Relaxed structures: amorphous As24Ge11.5Se38.1Te26.4

A learned potential made each cell by melting and quenching, and set its density. DFT then relaxed only the atoms.

A cell of the glass (As20Ge9Se31Te22), relaxed in r2SCAN-D3:
82
Lattice="13.8496 0 0 0 13.8496 0 0 0 13.8496" pbc="T T T"
Te 5.858 0.103 0.215
Ge 8.41 0.615 0.372
Se 9.694 8.718 0.533
Se 13.142 13.199 0.488
As 6.583 11.406 0.6
Se 13.242 7.388 0.908
As 2.654 12.335 1.113
Se 6.753 4.011 1.2
As 0.455 11.224 1.297
Te 10.778 4.18 1.436
As 3.507 10.167 1.948
Ge 11.246 7.872 2.146
As 10.326 12.523 2.158
Se 9.253 0.805 2.618
Te 13.542 0.708 2.666
Te 1.059 7.014 2.806
Se 5.627 10.877 2.76
Te 2.206 3.163 2.881
Se 8.757 10.851 3.14
Se 10.472 5.891 3.257
As 0.106 4.671 3.387
Se 3.9 4.862 3.711
Se 12.197 9.308 3.83
As 6.288 0.092 3.992
Se 3.81 0.179 4.092
Se 2.415 10.182 4.124
As 13.335 12.359 4.202
Te 6.939 2.593 4.808
Ge 10.383 10.498 4.808
Ge 2.92 12.178 5.294
Se 11.247 12.668 5.386
Ge 4.701 3.655 5.621
Se 6.252 9.201 5.634
As 0.515 4.885 5.821
Se 8.442 6.052 5.972
Te 13.469 2.435 6.061
As 12.41 6.422 6.082
Se 0.788 12.869 6.133
Se 7.205 13.18 6.093
Te 10.748 2.943 6.194
Se 0.051 8.181 6.694
Te 3.025 1.981 6.757
Ge 7.997 8.212 6.856
Ge 6.113 11.237 6.905
Se 9.912 9.637 6.977
Se 4.998 5.445 7.167
Se 3.845 11.683 7.374
As 7.266 5.098 7.887
As 11.225 6.281 8.294
Se 10.724 3.898 8.542
As 1.077 7.169 8.629
Se 5.703 1.12 8.688
As 13.139 0.472 8.969
As 2.995 3.395 8.987
Ge 13.717 10.617 9.05
Te 7.316 7.411 9.234
Te 6.895 10.959 9.386
Se 1.839 9.192 9.625
Te 0.431 2.852 9.667
Te 10.582 12.347 9.753
Te 7.58 13.644 9.807
Se 12.904 6.726 9.949
Te 1.172 12.843 9.977
As 4.326 1.874 10.51
Se 11.561 0.594 10.778
As 10.094 8.827 10.81
Se 5.739 3.707 11.252
Te 12.117 10.619 11.404
Se 8.276 9.757 11.892
Se 8.712 5.879 12.032
Te 2.094 6.025 12.066
Te 0.805 2.065 12.305
Se 9.216 2.193 12.645
As 2.937 11.611 12.577
As 10.619 7.231 12.708
Te 5 10.007 12.91
Te 1.12 9.757 13.051
Te 0.122 4.55 13.3
As 4.886 3.724 13.494
Ge 8.704 4.241 13.746
Se 9.602 12.491 13.7
Te 4.219 6.234 13.753

A cell of the glass (As18Ge9Se29Te20), relaxed in r2SCAN-D3:
76
Lattice="13.4981 0 0 0 13.4981 0 0 0 13.4981" pbc="T T T"
Te 10.209 4.378 0.321
As 5.107 11.055 0.315
As 9.193 11.872 0.462
Se 9.086 9.508 0.646
Se 12.947 10.696 0.593
Te 3.745 2.838 0.707
Ge 11.383 8.913 0.757
As 6.925 12.475 1.37
Se 5.356 8.985 1.517
Te 0.328 1.797 1.589
Se 6.598 3.72 2.2
Ge 8.976 3.486 2.426
Te 0.366 4.349 2.625
Se 11.808 7.464 2.624
Se 1.638 8.026 2.643
Ge 0.574 10.16 2.638
Se 9.74 1.268 2.704
Se 2.543 11.523 2.708
Ge 3.561 9.384 3.017
Te 5.82 0.652 3.329
Se 11.25 11.957 3.38
Se 4.044 5.586 3.61
Te 8.298 6.884 3.855
Se 7.718 10.908 4.008
As 6.274 4.844 4.348
As 9.449 4.656 4.506
As 10.933 8.848 4.457
Te 12.091 4.228 4.648
As 12.726 10.586 4.666
Se 5.803 12.012 4.824
Ge 9.524 12.111 5.039
Te 9.191 1.184 5.225
Se 4.311 9.173 5.264
Ge 3.694 6.921 5.56
Te 5.546 2.319 5.84
Se 12.721 0.433 6.545
As 1.467 4.07 6.473
Te 1.323 6.736 6.605
Te 2.856 0.203 6.683
Te 11.371 7.448 6.659
Ge 3.889 3.862 7.14
Se 5.085 5.986 7.241
Se 10.026 11.339 7.206
Te 8.708 7.609 7.434
As 10.665 0.192 7.796
Te 0.434 10.514 7.897
As 7.813 3.97 8.14
Te 10.495 3.528 8.166
As 0.75 13.189 8.247
Se 4.493 10.382 8.6
Se 6.586 13.378 8.573
Ge 4.283 12.738 8.659
Te 0.778 3.404 8.9
Ge 2.334 9.899 9.502
Te 3.573 3.193 9.643
Te 6.721 2.186 9.759
Se 2.25 7.553 9.954
As 9.031 8.057 10.044
As 11.506 8.08 10.271
Te 11.486 13.062 10.327
Se 7.841 5.02 10.352
Se 10.293 10.109 10.353
As 10.22 4.523 10.605
Se 3.137 13.415 10.658
Se 12.097 1.714 11.536
Te 2.268 11.229 11.742
As 7.987 12.188 11.789
Se 6.356 10.418 11.892
As 9.851 2.515 11.993
Se 0.928 4.71 12.292
Se 2.93 7.962 12.251
Se 11.938 7.337 12.571
As 1.532 2.462 12.806
Se 4.639 4.715 12.756
Se 6.834 0.46 12.966
As 2.713 5.919 13.494

A cell of the glass (As20Ge9Se31Te21), relaxed in r2SCAN-D3:
81
Lattice="13.7826 0 0 0 13.7826 0 0 0 13.7826" pbc="T T T"
Te 10.005 13.238 0.04
Ge 4.025 5.171 0.15
Se 3.603 2.819 0.218
As 12.351 10.03 0.186
Ge 1.245 3.021 0.733
Te 6.496 5.943 0.671
Se 0.116 0.923 0.897
Te 8.664 11.032 0.998
Te 2.238 6.439 1.566
Se 10.341 6.415 1.623
Te 0.696 10.685 1.606
As 11.153 4.106 1.889
Se 4.845 9.194 1.872
Te 8.827 2.943 2.111
Ge 10.246 0.749 2.32
Te 10.84 9.984 2.345
Te 5.493 0.453 2.356
As 12.601 1.496 2.86
Te 1.105 4.348 2.964
Te 5.987 7.188 3.036
As 11.973 6.973 3.328
As 3.502 10.051 3.736
As 12.931 12.909 3.751
As 3.811 1.772 3.87
Se 1.559 13.131 3.91
Te 6.252 12.193 4.062
Se 5.312 3.661 4.164
As 11.743 4.656 4.251
As 8.967 0.242 4.417
Te 9.173 5.259 4.762
As 2.433 8.117 4.818
Se 12.849 10.228 4.883
As 10.373 7.715 5.039
Se 9.914 12.045 5.347
Se 3.801 4.834 5.538
Se 10.648 1.608 5.615
Se 4.539 8.979 5.625
As 11.911 13.338 6.015
As 4.011 0.977 6.208
Te 0.507 1.859 6.291
Te 1.096 9.834 6.294
As 1.907 13.395 6.258
Se 5.961 13.367 6.29
Se 6.926 6.767 6.817
Te 12.029 7.067 6.953
As 8.809 5.355 7.403
Ge 5.035 5.452 7.467
Te 7.662 2.978 7.629
Te 11.113 9.492 7.895
Se 3.345 6.829 8.422
Se 6.928 10.388 8.357
Ge 0.365 1.563 8.831
Se 5.799 3.911 9.087
Te 3.052 11.126 9.174
Se 12.667 3.263 9.557
Se 13.522 13.193 9.629
Se 5.822 0.164 9.76
Se 2.559 1.626 9.769
Ge 5.487 11.613 9.798
Se 9.739 0.502 9.925
As 2.538 5.291 10.106
Te 0.199 6.544 10.127
Te 8.342 7.187 10.417
Ge 11.335 9.246 10.426
Ge 7.861 9.736 10.44
Ge 2.02 13.165 10.385
As 9.603 2.826 10.589
Se 9.814 11.026 10.921
Se 13.486 10.164 10.985
As 7.747 0.108 11.277
Se 10.562 7.393 11.737
As 13.065 2.439 11.828
Se 7.506 2.455 11.756
Se 3.972 6.278 11.783
As 0.869 8.29 11.928
Se 6.157 10.627 11.87
Se 10.853 2.725 12.698
Se 2.638 13.292 12.675
Se 0.353 4.4 12.792
Te 2.709 10.893 13.541
Se 12.919 7.702 13.557

A cell of the glass (As18Ge9Se30Te21), relaxed in r2SCAN-D3:
78
Lattice="13.6279 0 0 0 13.6279 0 0 0 13.6279" pbc="T T T"
Te 4.239 11.98 0.017
Se 6.196 8.325 0.308
Se 9.954 8.911 0.405
Ge 10.657 0.744 0.498
Se 6.219 4.242 0.547
As 3.922 7.789 0.902
Ge 9.321 11.071 1.183
Se 12.083 2.472 1.308
Se 1.327 0.638 1.372
As 8.532 1.653 1.404
Te 11.539 12.263 1.733
As 3.689 0.15 1.807
Te 13.614 8.568 1.837
As 9.959 3.613 1.961
Se 1.836 4.718 2.506
Te 11.221 7.306 2.883
Te 6.766 4.236 3.03
Se 8.025 10.583 3.123
Se 4.342 7.409 3.238
Te 8.045 6.766 3.444
Se 8.798 0.756 3.619
Se 3.35 12.229 3.622
Te 6.81 12.802 3.571
As 2.071 6.658 3.929
Ge 2.673 3.453 4.355
Te 12.376 3.813 4.617
Te 4.883 2.113 4.736
Se 1.265 1.575 4.805
Se 12.483 6.391 4.936
As 3.171 0.182 5.427
Se 2.701 5.294 5.846
As 9.093 5.859 5.756
Se 8.183 3.601 6.02
Se 11.91 10.059 5.981
Se 8.122 9.363 6.624
Te 1.984 10.356 6.621
Te 12.406 12.476 6.582
As 7.278 7.142 6.954
Te 11.676 2.901 7.076
Se 6.175 0.111 7.501
Ge 10.304 9.391 7.645
Te 8.714 13.456 7.562
As 4.414 10.435 7.672
Te 0.651 7.549 7.945
As 6.851 4.06 8.008
As 0.966 12.285 8.082
Te 0.528 2.998 8.244
Se 4.641 8.141 8.287
Se 10.755 7.196 8.355
Ge 6.193 1.882 9.09
Ge 8.483 6.841 9.092
As 2.769 6.983 9.381
Se 3.977 2.668 9.517
As 8.305 11.699 9.47
Te 0.014 5.344 9.592
Se 10.512 10.82 9.569
Se 8.487 4.519 9.669
Se 0.059 11.039 9.925
Te 4.144 11.775 9.919
Se 8.198 8.213 10.996
Ge 2.132 10.534 11.016
Se 1.487 0.814 11.135
Se 7.056 1.404 11.266
Se 5.24 5.842 11.282
Se 2.376 8.209 11.44
Ge 8.675 13.235 11.381
As 5.801 8.186 11.511
Te 12.07 7.445 11.635
Se 10.826 0.519 11.726
As 3.554 1.877 11.783
Te 2.281 3.922 12.817
Te 12.219 5.112 13.038
As 0.575 13.239 13.006
Te 9.444 4.786 13.295
Se 7.756 12.168 13.337
As 12.255 9.416 13.408
As 1.805 11.126 13.385
Ge 4.28 5.496 13.461

A cell of the glass (As20Ge10Se31Te22), relaxed in r2SCAN-D3:
83
Lattice="13.8963 0 0 0 13.8963 0 0 0 13.8963" pbc="T T T"
As 3.861 12.735 0.393
Se 3.204 1.115 0.553
Te 7.239 12.829 0.718
Te 12.521 1.871 1.145
Se 2.696 6.099 1.171
Se 8.371 9.408 1.232
As 1.449 8.146 1.278
Ge 10.95 5.953 1.353
Ge 7.545 7.197 1.386
Te 13.788 11.496 1.75
Te 12.965 4.431 2.031
Se 8.819 5.384 2.279
As 6.385 9.967 2.533
Se 5.276 3.319 2.565
Te 11.984 7.964 2.601
As 3.992 1.275 2.875
Se 5.766 7.635 2.889
Te 7.591 0.333 3.136
Se 10.603 11.264 3.095
As 11.127 0.95 3.2
Se 2.252 8.62 3.509
Se 1.859 2.032 3.756
Ge 1.221 10.743 3.879
Te 10.836 3.271 4.347
Ge 8.726 12.156 4.297
Se 13.027 0.119 4.487
Se 3.031 12.179 4.47
As 11.251 6.71 4.823
Se 7.259 10.359 4.754
Ge 5.409 3.762 4.925
Ge 11.811 12.064 4.97
As 7.539 4.804 5.575
Se 3.46 4.891 5.743
Se 13.509 10.519 5.7
Se 5.004 1.621 5.947
Te 8.626 2.438 5.868
Ge 2.821 2.613 5.867
As 13.365 7.097 6.069
Se 10.024 8.314 6.145
Te 3.761 10.718 6.397
Se 9.916 12.56 6.361
Se 0.083 4.876 6.663
Te 0.838 13.616 7.367
Te 6.23 7.881 7.45
As 12.466 3.357 7.81
Ge 11.739 7.884 7.756
Se 1.659 2.069 7.875
Se 10.386 4.557 8.061
Te 6.896 5.251 8.072
Te 2.688 12.099 8.691
Se 8.075 1.025 9.029
Te 1.837 8.397 8.987
Te 11.996 10.145 9.029
As 6.042 13.606 9.186
As 11.257 6.271 9.536
Te 4.566 8.647 9.486
Se 1.418 5.981 9.594
As 7.451 11.554 9.785
Te 11.442 13.564 9.827
Se 9.189 7.396 10.139
Te 12.528 3.374 10.534
Ge 8.967 13.342 10.576
Se 1.817 0.014 11.165
Se 5.412 0.492 11.384
Te 12.507 8.947 11.42
As 0.439 12.079 11.591
Se 7.691 3.342 11.692
As 4.203 12.4 11.8
Te 0.99 3.351 11.867
As 1.088 5.985 11.981
Te 6.504 10.779 12.043
Se 4.363 4.226 12.223
As 10.078 8.144 12.213
As 12.59 13.779 12.187
As 3.427 6.359 12.732
Se 11.041 6.002 12.907
Ge 9.078 13.888 13.016
Se 6.863 6.768 13.058
Te 9.633 2.537 13.206
As 6.46 4.418 13.437
Se 2.885 9.455 13.614
Se 11.008 12.63 13.622
As 1.692 11.513 13.804

A cell of the glass (As20Ge9Se31Te21), relaxed in r2SCAN-D3:
81
Lattice="13.7826 0 0 0 13.7826 0 0 0 13.7826" pbc="T T T"
Se 11.273 4.78 0.17
Te 5.409 3.339 0.585
As 7.924 4.07 0.602
Se 5.58 0.061 0.743
Se 8.877 1.884 0.905
As 11.623 7.024 1.109
Se 13.764 2.755 1.296
Se 8.716 11.701 1.312
Te 8.466 7.867 1.617
Se 0.163 7.032 1.688
Te 3.857 12.23 1.689
Te 4.221 7.308 1.775
As 1.833 1.361 1.873
As 7.098 10.085 2.081
Ge 0.252 13.21 2.119
Te 0.8 10.683 2.472
Se 11.908 -0.001 3.068
Se 11.178 9.83 3.112
Te 8.505 4.835 3.258
Te 13.155 3.752 3.555
Te 7.153 1.114 4.042
As 9.572 8.298 4.064
As 5.014 2.612 4.398
Te 5.94 5.146 4.353
As 4.29 9.642 4.351
Te 4.686 12.262 4.375
As 7.926 10.135 4.453
Te 13.206 9.944 4.747
As 12.459 1.503 4.843
Te 9.176 2.702 4.924
As 1.614 7.409 4.946
Se 0.943 0.884 5.496
Se 2.968 5.429 5.51
Se 6.235 8.736 5.473
Se 12.194 5.994 5.722
Se 2.723 9.215 6.128
Se 4.411 2.441 6.726
As 0.191 6.968 6.962
Te 10.699 8.496 7.209
Te 8.705 12.125 7.241
Te 9.79 5.86 7.413
Se 12.309 12.329 7.492
Te 6.113 12.897 7.5
As 1.741 5.053 7.56
Ge 0.471 13.749 7.656
As 6.442 2.926 7.928
As 5.899 5.353 7.994
Se 2.533 12.527 7.953
Se 10.437 1.741 8.339
Te 9.237 9.947 9.046
As 10.585 13.195 8.985
Se 7.803 6.246 9.118
Se 2.535 6.6 9.254
Se 0.498 1.56 9.429
Se 4.328 9.625 9.536
Ge 12.071 2.275 9.969
Ge 4.467 5.407 10
Se 5.717 2.091 10.063
Se 12.413 4.601 10.217
Te 0.299 9.772 10.158
As 5.414 11.674 10.189
As 3.008 12.708 10.341
Se 3.7 3.203 10.497
As 2.636 10.364 11.133
Se 8.661 3.683 11.245
Te 9.751 7.561 11.55
As 13.481 7.602 11.528
Se 8.144 13.563 11.547
Ge 10.59 5.073 11.704
Se 5.606 6.547 11.767
Se 11.654 1.196 12.044
Ge 9.35 1.675 12.367
Se 6.091 10.582 12.477
Se 2.208 5.084 12.922
Te 1.939 0.835 13.05
As 11.7 8.586 12.951
Ge 1.313 7.258 13.382
Te 0.224 12.449 13.379
Ge 7.153 12.426 13.429
Ge 4.424 5.599 13.599
Se 3.091 8.795 13.768
